Relaxed structures: P63/mmc Co(0001) on Fm-3m Pt(111)

4 cells of Co(0001) on 3 of Pt(111), with [2-1-10] along [1-21]; the film is strained by −2.3% and −2.3% in the plane and +2.5% along its normal. The learned potential PET-MAD placed the film on the substrate, for up to three pairs of terminations. DFT then relaxed up to 6 Å on each side of the interface, with the rest of the substrate held and the rest of the film rigid, and the same atoms of each slab alone.

The strained slab of P63/mmc Co(0001) alone (Co24), relaxed in r2SCAN+rVV10:
24
Lattice="0 4.8199 0 -4.1741 -2.4099 0 0 0 24" pbc="T T F"
Co -2.112 -1.181 6.979
Co -0.025 0.024 6.979
Co -2.112 1.229 6.979
Co -0.025 2.434 6.979
Co -2.815 0.012 8.935
Co -0.728 1.217 8.935
Co -2.815 2.422 8.935
Co -0.728 3.627 8.935
Co -2.106 -1.17 11.021
Co -0.018 0.035 11.021
Co -2.106 1.24 11.021
Co -0.018 2.445 11.021
Co -2.808 0.024 13.026
Co -0.721 1.229 13.026
Co -2.808 2.434 13.026
Co -0.721 3.639 13.026
Co -2.112 -1.181 15.077
Co -0.025 0.024 15.077
Co -2.112 1.229 15.077
Co -0.025 2.434 15.077
Co -2.808 0.024 17.129
Co -0.721 1.229 17.129
Co -2.808 2.434 17.129
Co -0.721 3.639 17.129
